Relaxed structures: PbSn4Te5

One point defect at a time was put into PbSn4Te5: Sn vacancy (site 1 of 2); Pb interstitial. The perfect cell has 30 atoms. Its lattice was held, and the atoms relaxed.

PbSn4Te5 (C2/m), relaxed in r2SCAN:
{"group": "C2/m", "cell": {"a": 7.844, "b": 4.529, "c": 18.676, "beta": 98.05}, "sites": [["Pb", "2a", 0, 0, 0], ["Sn", "4i", 0.0991, 0.5, 0.7966], ["Sn", "4i", 0.1998, 0, 0.5989], ["Te", "2d", 0, 0.5, 0.5], ["Te", "4i", 0.1008, 0, 0.3022], ["Te", "4i", 0.2017, 0.5, 0.105]]}

A neutral Sn vacancy (site 1 of 2) in PbSn4Te5 (C2/m), 30-atom cell, relaxed in r2SCAN:
29
Lattice="-6.7929 3.9219 0 0 7.8438 0 -2.2643 -1.3073 -18.4925" pbc="T T T"
Te -6.792 3.922 -16.537
Te -2.276 3.934 -16.535
Te -4.524 7.828 -16.535
Sn -2.27 1.237 -14.689
Sn -4.484 5.255 -14.722
Sn -6.857 9.182 -14.689
Te -4.529 2.612 -12.877
Te -6.795 6.537 -12.877
Te -2.254 6.543 -12.934
Sn -2.249 3.846 -10.991
Sn -6.711 3.969 -10.953
Sn -4.586 7.895 -10.991
Te -2.25 1.357 -9.253
Te -6.743 9.138 -9.253
Te -4.56 5.211 -9.201
Sn -4.533 2.634 -7.423
Sn -6.778 6.523 -7.423
Te -6.746 3.949 -5.64
Te -2.279 3.864 -5.591
Te -4.586 7.859 -5.591
Sn -2.265 1.377 -3.853
Sn -4.584 5.197 -3.885
Sn -6.732 9.116 -3.853
Te -4.525 2.607 -1.969
Te -6.797 6.543 -1.969
Te -2.292 6.52 -1.899
Pb -2.27 3.972 -0.047
Pb -4.488 7.814 -0.047
Pb -0.044 7.818 -0.009

A neutral Sn vacancy (site 1 of 2) in PbSn4Te5 (C2/m), 30-atom cell, relaxed in PBEsol:
29
Lattice="-6.7011 3.8689 0 0 7.7378 0 -2.2337 -1.2896 -18.2526" pbc="T T T"
Te -6.698 3.871 -16.329
Te -2.237 3.875 -16.328
Te -4.464 7.732 -16.328
Sn -2.238 1.242 -14.503
Sn -4.442 5.173 -14.51
Sn -6.744 9.047 -14.503
Te -4.466 2.586 -12.716
Te -6.695 6.447 -12.716
Te -2.22 6.456 -12.734
Sn -2.232 3.819 -10.842
Sn -6.639 3.905 -10.815
Sn -4.51 7.765 -10.842
Te -2.221 1.318 -9.119
Te -4.476 5.154 -9.067
Te -6.67 9.024 -9.119
Sn -4.469 2.584 -7.327
Sn -6.698 6.445 -7.327
Te -6.675 3.884 -5.576
Te -2.247 3.825 -5.528
Te -4.512 7.749 -5.528
Sn -2.229 1.331 -3.802
Sn -4.511 5.133 -3.825
Sn -6.663 9.011 -3.802
Te -4.468 2.579 -1.948
Te -6.702 6.448 -1.948
Te -2.263 6.431 -1.916
Pb -2.236 3.902 -0.035
Pb -4.44 7.719 -0.035
Pb -0.027 7.722 -0.025

A neutral Pb interstitial in PbSn4Te5 (C2/m), 30-atom cell, relaxed in r2SCAN:
31
Lattice="-6.7929 3.9219 0 0 7.8438 0 -2.2643 -1.3073 -18.4925" pbc="T T T"
Te -4.456 7.886 -17.004
Te -6.654 3.955 -16.671
Te -2.166 4.026 -16.671
Pb -2.239 1.322 -15.052
Sn -4.441 5.212 -15.021
Sn -6.764 9.235 -15.021
Sn -4.651 7.773 -13.292
Te -4.399 3.092 -12.897
Te -1.786 6.41 -12.897
Te -7.153 6.329 -12.787
Sn -6.663 3.93 -11.043
Sn -2.193 4.03 -11.043
Sn -4.457 7.885 -10.407
Te -2.158 1.369 -9.138
Te -4.446 5.26 -9.045
Te -6.725 9.207 -9.045
Sn -4.437 2.642 -7.345
Sn -6.714 6.582 -7.329
Sn -2.195 6.602 -7.345
Te -6.682 3.956 -5.578
Te -2.18 4.001 -5.578
Te -4.471 7.877 -5.583
Sn -4.452 5.252 -3.864
Sn -6.735 9.206 -3.864
Sn -2.19 1.35 -3.845
Te -4.413 2.637 -2.07
Te -6.723 6.577 -2.086
Te -2.187 6.625 -2.07
Pb -2.185 3.931 -0.272
Pb -6.745 3.986 -0.272
Pb -4.463 7.882 -0.246

A neutral Pb interstitial in PbSn4Te5 (C2/m), 30-atom cell, relaxed in PBEsol:
31
Lattice="-6.7011 3.8689 0 0 7.7378 0 -2.2337 -1.2896 -18.2526" pbc="T T T"
Te -4.415 7.768 -16.762
Te -6.576 3.892 -16.494
Te -2.151 3.966 -16.494
Pb -2.182 1.319 -14.847
Sn -4.394 5.145 -14.819
Sn -6.676 9.098 -14.819
Sn -4.529 7.702 -13.159
Te -4.347 3.03 -12.728
Te -1.783 6.327 -12.728
Te -7.028 6.26 -12.633
Sn -6.571 3.877 -10.861
Sn -2.162 3.978 -10.861
Sn -4.4 7.777 -10.301
Te -2.114 1.359 -9.036
Te -4.393 5.168 -8.941
Te -6.656 9.087 -8.941
Sn -4.367 2.598 -7.238
Sn -6.622 6.494 -7.215
Sn -2.167 6.525 -7.238
Te -6.601 3.898 -5.522
Te -2.158 3.941 -5.522
Te -4.413 7.769 -5.517
Sn -2.154 1.336 -3.796
Sn -4.389 5.185 -3.788
Sn -6.639 9.082 -3.788
Te -4.365 2.603 -2.057
Te -6.639 6.484 -2.074
Te -2.162 6.525 -2.057
Pb -6.635 3.924 -0.245
Pb -2.153 3.899 -0.245
Pb -4.416 7.767 -0.226
